Relaxed structures from a DFT study of atomic H adsorbed on amorphous SiO2 with 4.1 Si-CH3 per nm²

They can include metastable forms and reference structures, such as a clean host or a free molecule. Learned potentials proposed many of the starting structures, and made any amorphous part.

A slab (C6H25O54Si29, net moment 1 μB), relaxed in r2SCAN+rVV10 with the first 34 atoms held:
114
Lattice="12.0481 0 0 -0.1842 12.0409 0 0 0 28" pbc="T T F"
H 6.495 8.504 5
H 1.397 2.37 5.221
H 5.891 4.253 5.189
H 11.44 11.547 5.236
O 0.269 11.591 5.618
O 0.771 2.226 5.933
O 8.161 3.645 6.092
H 10.633 4.226 6.212
Si 6.606 3.958 6.436
Si 6.571 8.685 6.449
Si 0.771 0.764 6.654
O 7.192 10.182 6.744
H 2.94 4.14 6.884
Si 9.444 3.98 7.027
O 5.941 2.668 7.147
O 7.549 7.546 7.092
O 5.076 8.57 7.086
O 2.237 0.405 7.21
O 6.488 5.182 7.481
O 9.145 0.083 7.704
O 11.695 0.874 7.784
O 9.067 5.368 7.81
O 3.884 10.753 7.875
O 9.703 2.679 7.951
Si 7.654 6.183 7.968
Si 7.948 10.878 8
Si 3.326 0.06 8.346
Si 10.2 1.178 8.301
Si 4.285 9.267 8.312
O 8.806 9.659 8.647
O 2.967 8.441 8.835
O 6.863 11.426 9.101
O 5.329 9.28 9.562
O 2.308 11.819 9.685
Si 2.966 4.315 8.326
O 2.911 5.892 8.603
O 4.463 1.168 8.657
Si 5.328 2.534 8.655
O 1.734 3.529 9.011
O 4.341 3.76 8.972
O 7.378 6.474 9.546
Si 2.881 7.059 9.696
O 6.473 2.648 9.807
O 10.253 1.032 9.904
Si 9.27 9.536 10.193
O 11.614 3.216 10.31
O 10.741 10.127 10.447
Si 1.173 3.277 10.509
O 4.243 7.089 10.612
O 1.62 6.878 10.681
O 9.11 8.025 10.699
Si 7.117 11.475 10.71
O 8.97 3.165 10.757
Si 10.382 2.349 10.851
Si 5.051 8.46 10.947
Si 7.527 2.456 11.015
Si 7.777 7.14 10.968
Si 2.068 0.343 11.121
O 7.846 0.882 11.111
O 1.883 1.936 11.1
O 8.256 10.414 11.081
O 1.495 4.438 11.54
O 6.503 8.036 11.524
O 0.467 11.764 11.523
Si 11.396 10.667 11.822
O 5.921 11.164 11.759
O 3.988 9.271 11.938
Si 1.604 5.98 12.112
O 8.185 6.112 12.126
O 3.028 11.858 12.152
O 10.756 1.891 12.342
O 7.053 2.848 12.521
O 0.048 9.356 12.45
H 2.98 8.03 12.591
O 10.33 11.356 12.842
O 0.168 6.198 12.909
Si 3.453 10.506 12.926
O 2.174 7.685 13.025
H 9.023 3.626 13.214
H 10.578 4.393 13.258
Si 6.072 11.245 13.419
Si 10.332 0.822 13.483
Si 1.121 8.863 13.532
Si 8.786 5.997 13.653
H 7.242 9.17 13.72
C 9.608 4.35 13.759
O 2.163 10.06 13.818
H 8.402 10.483 13.765
O 6.263 0.747 13.869
O 8.794 1.171 13.877
Si 7.347 1.941 13.875
O 9.986 7.082 13.992
O 4.637 10.721 13.975
C 7.407 10.185 14.082
Si 11.555 6.751 14.297
H 6.525 5.676 14.567
H 0.414 0.8 14.679
H 7.056 7.347 14.745
O 0.283 8.163 14.707
H 9.766 3.997 14.777
C 7.38 6.308 14.815
C 11.419 0.973 14.955
H 7.363 10.177 15.174
H 11.347 1.966 15.401
C 7.06 2.892 15.418
H 6.046 3.296 15.411
H 11.861 4.57 15.426
H 7.752 3.709 15.594
H 11.149 0.239 15.715
C 11.849 5.616 15.726
H 7.659 6.122 15.854
H 0.775 5.851 16.16
H 7.13 2.195 16.256
H 11.099 5.744 16.509

A slab (C6H25O54Si29, net moment 1 μB), relaxed in r2SCAN+rVV10 with the first 34 atoms held:
114
Lattice="12.0481 0 0 -0.1842 12.0409 0 0 0 28" pbc="T T F"
H 6.495 8.504 5
H 1.397 2.37 5.221
H 5.891 4.253 5.189
H 11.44 11.547 5.236
O 0.269 11.591 5.618
O 0.771 2.226 5.933
O 8.161 3.645 6.092
H 10.633 4.226 6.212
Si 6.606 3.958 6.436
Si 6.571 8.685 6.449
Si 0.771 0.764 6.654
O 7.192 10.182 6.744
H 2.94 4.14 6.884
Si 9.444 3.98 7.027
O 5.941 2.668 7.147
O 7.549 7.546 7.092
O 5.076 8.57 7.086
O 2.237 0.405 7.21
O 6.488 5.182 7.481
O 9.145 0.083 7.704
O 11.695 0.874 7.784
O 9.067 5.368 7.81
O 3.884 10.753 7.875
O 9.703 2.679 7.951
Si 7.654 6.183 7.968
Si 7.948 10.878 8
Si 3.326 0.06 8.346
Si 10.2 1.178 8.301
Si 4.285 9.267 8.312
O 8.806 9.659 8.647
O 2.967 8.441 8.835
O 6.863 11.426 9.101
O 5.329 9.28 9.562
O 2.308 11.819 9.685
Si 2.999 4.305 8.335
O 2.991 5.899 8.483
O 4.468 1.165 8.658
Si 5.357 2.517 8.665
O 4.37 3.746 8.987
O 1.782 3.628 9.169
O 7.331 6.451 9.53
Si 2.848 7.032 9.595
O 6.519 2.618 9.804
O 10.345 1.087 9.9
Si 9.224 9.483 10.203
O 1.419 6.818 10.339
O 10.703 10.046 10.442
O 11.713 3.276 10.582
O 4.144 7.036 10.583
Si 1.284 3.341 10.687
O 9.046 7.97 10.713
Si 7.109 11.455 10.713
O 9.024 3.144 10.811
Si 10.447 2.335 10.93
Si 4.982 8.401 10.919
O 7.947 0.836 11.045
Si 7.582 2.399 11.011
Si 7.702 7.093 10.962
Si 2.028 0.321 11.131
O 8.199 10.346 11.093
O 1.975 1.956 11.214
O 0.343 11.854 11.361
O 6.425 7.96 11.512
O 1.661 4.598 11.679
Si 1.179 6.159 11.809
Si 11.455 10.613 11.754
O 5.898 11.241 11.761
O 3.982 9.26 11.854
H 4.799 4.759 12.059
O 8.063 5.993 12.079
O 0.324 9.361 12.208
O 2.801 11.672 12.245
O 10.739 1.776 12.404
O 7.056 2.709 12.515
O 11.736 6.197 12.462
O 1.962 7.214 12.791
Si 3.393 10.32 12.935
O 10.408 11.201 12.862
C 4.669 4.814 13.139
H 8.918 3.475 13.232
H 10.439 4.297 13.216
Si 1.174 8.559 13.329
H 3.966 5.61 13.379
Si 6.007 11.201 13.425
Si 10.317 0.66 13.503
H 4.291 3.861 13.506
H 5.631 5.028 13.603
Si 8.604 5.846 13.619
H 8.302 10.27 13.669
O 8.759 0.983 13.849
C 9.491 4.223 13.75
Si 7.351 1.831 13.892
H 7.039 9.054 13.851
O 2.275 9.594 13.862
O 6.226 0.68 13.962
Si 11.349 6.65 14.021
O 9.754 6.969 13.995
O 4.569 10.68 13.952
C 7.311 10.087 14.077
O 0.089 8.038 14.405
H 0.357 0.705 14.778
H 9.677 3.914 14.776
H -0.064 4.389 14.871
C 11.346 0.825 15.017
H 7.244 3.942 15.214
H 7.35 10.193 15.164
C 11.949 5.407 15.255
C 7.152 2.873 15.399
H 11.211 1.802 15.485
H 0.912 5.693 15.551
H 11.083 0.059 15.749
H 6.154 2.69 15.801
H 7.877 2.592 16.166
H 11.333 5.412 16.157

A slab (C6H25O54Si29, net moment 1 μB), relaxed in r2SCAN+rVV10 with the first 34 atoms held:
114
Lattice="12.0481 0 0 -0.1842 12.0409 0 0 0 28" pbc="T T F"
H 6.495 8.504 5
H 1.397 2.37 5.221
H 5.891 4.253 5.189
H 11.44 11.547 5.236
O 0.269 11.591 5.618
O 0.771 2.226 5.933
O 8.161 3.645 6.092
H 10.633 4.226 6.212
Si 6.606 3.958 6.436
Si 6.571 8.685 6.449
Si 0.771 0.764 6.654
O 7.192 10.182 6.744
H 2.94 4.14 6.884
Si 9.444 3.98 7.027
O 5.941 2.668 7.147
O 7.549 7.546 7.092
O 5.076 8.57 7.086
O 2.237 0.405 7.21
O 6.488 5.182 7.481
O 9.145 0.083 7.704
O 11.695 0.874 7.784
O 9.067 5.368 7.81
O 3.884 10.753 7.875
O 9.703 2.679 7.951
Si 7.654 6.183 7.968
Si 7.948 10.878 8
Si 3.326 0.06 8.346
Si 10.2 1.178 8.301
Si 4.285 9.267 8.312
O 8.806 9.659 8.647
O 2.967 8.441 8.835
O 6.863 11.426 9.101
O 5.329 9.28 9.562
O 2.308 11.819 9.685
Si 2.997 4.306 8.335
O 2.992 5.9 8.48
O 4.469 1.164 8.658
Si 5.356 2.518 8.666
O 4.365 3.744 8.985
O 1.777 3.633 9.17
O 7.331 6.454 9.528
Si 2.849 7.031 9.594
O 6.512 2.623 9.814
O 10.333 1.085 9.901
Si 9.223 9.484 10.203
O 1.42 6.817 10.336
O 10.703 10.046 10.436
O 11.708 3.272 10.582
O 4.145 7.03 10.585
Si 1.278 3.341 10.686
O 9.043 7.974 10.717
Si 7.105 11.454 10.711
O 9.016 3.141 10.82
Si 10.439 2.333 10.932
Si 4.98 8.4 10.917
Si 7.571 2.406 11.026
Si 7.703 7.088 10.965
Si 2.025 0.322 11.13
O 7.922 0.839 11.065
O 8.205 10.356 11.093
O 1.974 1.957 11.212
O 0.337 11.861 11.352
O 6.422 7.961 11.513
O 1.653 4.597 11.682
Si 11.458 10.612 11.745
O 5.884 11.217 11.743
Si 1.168 6.159 11.804
O 3.962 9.259 11.837
O 8.061 5.992 12.075
O 0.339 9.365 12.188
O 2.791 11.67 12.249
O 10.735 1.771 12.405
O 11.718 6.21 12.438
O 7.053 2.721 12.538
O 1.95 7.205 12.796
Si 3.381 10.311 12.929
O 10.416 11.194 12.862
H 10.404 4.314 13.165
H 8.927 3.443 13.29
Si 1.163 8.555 13.322
Si 5.996 11.184 13.404
Si 10.321 0.652 13.502
Si 8.574 5.838 13.625
C 9.486 4.239 13.747
H 7.095 9.063 13.707
H 8.314 10.328 13.707
O 8.76 0.965 13.848
O 6.212 0.666 13.928
Si 7.349 1.804 13.892
O 2.267 9.586 13.863
O 4.565 10.657 13.943
Si 11.325 6.654 13.999
O 9.732 6.956 14.001
H 4.47 7.514 14.036
C 7.312 10.078 14.044
O 0.058 8.048 14.383
H 6.308 5.423 14.474
H 6.757 7.119 14.631
C 7.125 6.096 14.739
H 0.359 0.711 14.779
H 9.748 3.962 14.766
H -0.048 4.398 14.837
C 11.346 0.822 15.017
H 7.287 10.088 15.137
C -0.084 5.415 15.221
H 11.203 1.798 15.486
C 7.128 2.74 15.459
H 6.115 3.145 15.492
H 0.931 5.711 15.494
H 7.827 3.547 15.643
H 11.089 0.053 15.747
H 7.375 5.943 15.79
H 11.37 5.416 16.137
H 7.214 2.016 16.273
